Relaxed structures from a DFT study of these cases:
- a full inhibitor layer of aniline (bound by aniline + OH* → C6H6N* + H2O) on Cu2O(100) with 5.6 bridging OH per nm² (a model of copper's native oxide)
- an inhibitor layer of aniline (bound by aniline + OH* → C6H6N* + H2O) on Cu2O(100) with 5.6 bridging OH per nm² (a model of copper's native oxide)

They can include metastable forms and reference structures, such as a clean host or a free molecule. Learned potentials proposed many of the starting structures, and made any amorphous part.

A slab (Cu64H16O40), relaxed in r2SCAN+rVV10 with the first 56 atoms held:
120
Lattice="11.9648 0 0 0 11.9648 0 0 0 30" pbc="T T F"
H 2.984 0.804 6.008
H 8.967 0.816 6.012
H 5.975 3.802 6.002
H 11.955 3.81 6.005
H 2.991 6.791 6.003
H 8.97 6.787 6
H 5.982 9.79 6.003
H 11.963 9.783 6.015
O 5.976 2.989 6.521
O 11.957 2.994 6.521
O 2.989 5.976 6.522
O 8.971 5.975 6.521
O 5.98 8.975 6.521
O 11.962 8.967 6.53
O 2.984 11.954 6.526
O 8.966 11.963 6.525
Cu 1.565 0.014 7.71
Cu 4.402 0.014 7.711
Cu 7.549 0.019 7.712
Cu 10.384 0.017 7.71
Cu 1.411 3.013 7.706
Cu 4.558 3.011 7.706
Cu 7.394 3.013 7.707
Cu 10.54 3.014 7.707
Cu 1.57 6.001 7.707
Cu 4.406 5.999 7.709
Cu 7.552 5.999 7.706
Cu 10.388 6.001 7.708
Cu 1.416 8.988 7.714
Cu 4.563 8.997 7.707
Cu 7.397 8.995 7.708
Cu 10.542 8.988 7.713
O 5.975 0.001 8.656
O 2.984 2.989 8.651
O 8.967 2.991 8.653
O 5.98 5.982 8.652
O 11.962 5.983 8.652
O 2.992 8.972 8.655
O 8.968 8.971 8.656
O 11.957 11.963 8.655
Cu 2.983 1.487 9.713
Cu 5.978 1.505 9.71
Cu 8.969 1.488 9.714
Cu 11.959 1.503 9.708
Cu 2.985 4.491 9.708
Cu 5.98 4.481 9.716
Cu 8.97 4.493 9.71
Cu 11.96 4.482 9.714
Cu 2.989 7.469 9.715
Cu 5.978 7.486 9.708
Cu 8.969 7.469 9.718
Cu 11.961 7.485 9.71
Cu 2.986 10.476 9.71
Cu 5.977 10.463 9.717
Cu 8.969 10.476 9.71
Cu 11.958 10.46 9.715
O 0.003 2.989 10.789
O 5.985 2.991 10.791
O 2.994 5.977 10.789
O 8.961 5.978 10.793
O 5.986 8.97 10.789
O 11.963 8.97 10.793
O 2.974 11.962 10.79
O 8.971 11.963 10.791
Cu 1.496 2.987 11.863
Cu 4.494 2.987 11.863
Cu 7.48 2.99 11.862
Cu 10.48 2.99 11.867
Cu 1.502 5.979 11.862
Cu 4.487 5.979 11.864
Cu 7.476 5.971 11.875
Cu 10.459 5.978 11.86
Cu 1.493 8.968 11.863
Cu 4.497 8.966 11.866
Cu 7.478 8.968 11.863
Cu 10.475 8.97 11.871
Cu 1.491 11.96 11.875
Cu 4.471 11.955 11.858
Cu 7.48 11.962 11.866
Cu 10.464 11.959 11.865
O 2.996 2.987 12.927
O 8.979 2.991 12.928
O 5.978 5.97 12.94
O 11.963 5.979 12.918
O 2.996 8.971 12.924
O 8.975 8.975 12.931
O 5.973 11.959 12.918
O 11.958 11.96 12.939
Cu 3.005 1.414 13.873
Cu 9.001 1.418 13.874
Cu 0.017 1.573 13.877
Cu 5.995 1.563 13.87
Cu 0.02 4.409 13.87
Cu 5.999 4.396 13.882
Cu 3.013 4.557 13.878
Cu 8.992 4.564 13.874
Cu 3.004 7.398 13.87
Cu 8.99 7.401 13.875
Cu 0.016 7.548 13.871
Cu 6.011 7.549 13.876
Cu 0.017 10.384 13.879
Cu 6.009 10.39 13.872
Cu 2.999 10.544 13.871
Cu 8.992 10.548 13.876
O 8.976 0.002 15.061
O -0.001 2.994 15.059
O 5.978 2.975 15.065
O 2.975 5.98 15.056
O 8.966 5.982 15.059
O 5.989 8.972 15.056
O 11.955 8.962 15.06
O 2.965 11.961 15.058
H 9.791 0 15.58
H 0.811 2.995 15.581
H 6.794 2.973 15.581
H 3.781 5.986 15.588
H 9.775 5.982 15.586
H 0.8 8.961 15.586
H 6.798 8.972 15.582
H 3.77 11.957 15.591

A slab (C30Cu64H41N5O35), relaxed in r2SCAN+rVV10 with the first 56 atoms held:
175
Lattice="11.9648 0 0 0 11.9648 0 0 0 30" pbc="T T F"
H 2.984 0.804 6.008
H 8.967 0.816 6.012
H 5.975 3.802 6.002
H 11.955 3.81 6.005
H 2.991 6.791 6.003
H 8.97 6.787 6
H 5.982 9.79 6.003
H 11.963 9.783 6.015
O 5.976 2.989 6.521
O 11.957 2.994 6.521
O 2.989 5.976 6.522
O 8.971 5.975 6.521
O 5.98 8.975 6.521
O 11.962 8.967 6.53
O 2.984 11.954 6.526
O 8.966 11.963 6.525
Cu 1.565 0.014 7.71
Cu 4.402 0.014 7.711
Cu 7.549 0.019 7.712
Cu 10.384 0.017 7.71
Cu 1.411 3.013 7.706
Cu 4.558 3.011 7.706
Cu 7.394 3.013 7.707
Cu 10.54 3.014 7.707
Cu 1.57 6.001 7.707
Cu 4.406 5.999 7.709
Cu 7.552 5.999 7.706
Cu 10.388 6.001 7.708
Cu 1.416 8.988 7.714
Cu 4.563 8.997 7.707
Cu 7.397 8.995 7.708
Cu 10.542 8.988 7.713
O 5.975 0.001 8.656
O 2.984 2.989 8.651
O 8.967 2.991 8.653
O 5.98 5.982 8.652
O 11.962 5.983 8.652
O 2.992 8.972 8.655
O 8.968 8.971 8.656
O 11.957 11.963 8.655
Cu 2.983 1.487 9.713
Cu 5.978 1.505 9.71
Cu 8.969 1.488 9.714
Cu 11.959 1.503 9.708
Cu 2.985 4.491 9.708
Cu 5.98 4.481 9.716
Cu 8.97 4.493 9.71
Cu 11.96 4.482 9.714
Cu 2.989 7.469 9.715
Cu 5.978 7.486 9.708
Cu 8.969 7.469 9.718
Cu 11.961 7.485 9.71
Cu 2.986 10.476 9.71
Cu 5.977 10.463 9.717
Cu 8.969 10.476 9.71
Cu 11.958 10.46 9.715
O 5.992 2.994 10.784
O 11.96 2.994 10.791
O 2.978 5.975 10.803
O 9.015 5.976 10.803
O 0.026 8.971 10.79
O 5.993 8.973 10.791
O 2.961 11.959 10.782
O 8.961 11.958 10.779
Cu 4.464 0.015 11.831
Cu 7.464 0.021 11.837
Cu 1.506 2.992 11.84
Cu 7.494 3.004 11.839
Cu 4.505 6 11.846
Cu 7.506 8.943 11.848
Cu 1.471 0.063 11.851
Cu 10.441 0.055 11.859
Cu 4.509 3.007 11.861
Cu 10.474 2.997 11.87
Cu 1.51 5.967 11.929
Cu 7.521 6.013 11.887
Cu 10.512 5.954 11.888
Cu 1.531 8.941 11.854
Cu 4.516 8.946 11.895
Cu 10.513 8.942 11.887
O 5.961 0.077 12.883
O 11.936 0.156 12.906
O 3.003 2.972 12.906
O 8.974 2.965 12.924
O 6 6.086 12.93
O 9 8.858 12.925
O 0.011 5.973 13.015
O 3.008 8.876 12.952
Cu 0.167 10.449 13.676
Cu 6.119 10.404 13.729
Cu 8.892 1.343 13.803
Cu 6.147 4.464 13.805
Cu 3.154 10.496 13.827
Cu 9.031 10.471 13.818
Cu 3.128 1.402 13.859
Cu 6.063 1.631 13.861
Cu 0.275 1.662 13.924
Cu 3.112 4.55 13.856
Cu 8.999 4.547 13.885
Cu 3.174 7.283 13.89
Cu 9.146 7.263 13.865
Cu 0.125 7.611 13.897
Cu 6.054 7.678 13.902
Cu 0.256 4.402 13.975
O 6.129 3.068 15.028
N 0.438 9.105 14.989
O 3.134 11.925 15.005
O 8.884 11.89 14.992
N 3.525 5.887 15.112
N 9.433 5.885 15.13
N 6.362 9.099 15.087
N 0.566 3.006 15.209
H 4.538 5.769 15.179
H 10.444 5.773 15.236
H 1.431 9.194 15.21
H 7.354 9.168 15.322
H 1.559 3.052 15.436
H 9.927 2.52 15.461
H 6.955 3.057 15.529
H 3.892 11.898 15.606
H 9.624 11.92 15.616
H 6.881 6.419 15.77
H 10.085 8.159 15.901
H 1.186 6.863 16.003
H 4.028 8.156 15.993
C 11.64 9.614 16.081
C 5.595 9.603 16.173
C 10.432 2.64 16.418
C 11.802 2.916 16.422
C 3.007 5.809 16.431
C 8.877 5.982 16.431
C 10.416 9.044 16.432
C 4.367 9.038 16.524
H 1.071 11.199 16.512
C 7.53 6.291 16.633
H 7 11.173 16.614
C 1.784 6.388 16.776
C 0.124 10.741 16.787
C 6.05 10.722 16.89
H 4.707 4.722 17.17
C 3.769 5.2 17.435
H 10.741 5.55 17.406
C 9.641 9.59 17.449
C 9.701 5.828 17.548
C 3.598 9.585 17.544
H 8.664 2.285 17.57
C 9.726 2.511 17.603
C 0.479 3.081 17.652
H 1.538 3.317 17.675
H 8.7 9.117 17.712
H 2.65 9.123 17.799
C 11.309 11.286 17.797
C 7.034 6.491 17.915
C 5.278 11.26 17.911
H 5.993 6.765 18.045
C 1.363 6.411 18.099
C 10.077 10.721 18.129
C 4.042 10.704 18.239
H 11.655 0.208 18.314
H 0.426 6.899 18.346
H 5.643 0.162 18.449
C 10.37 2.668 18.826
C 11.729 2.96 18.838
C 3.343 5.23 18.757
C 9.199 6.015 18.828
H 9.471 11.16 18.912
C 7.867 6.36 19.022
H 3.439 11.133 19.029
C 2.144 5.845 19.101
H 3.962 4.775 19.522
H 9.862 5.89 19.677
H 9.818 2.577 19.753
H 0.283 3.097 19.78
H 7.48 6.525 20.02
H 1.822 5.882 20.134
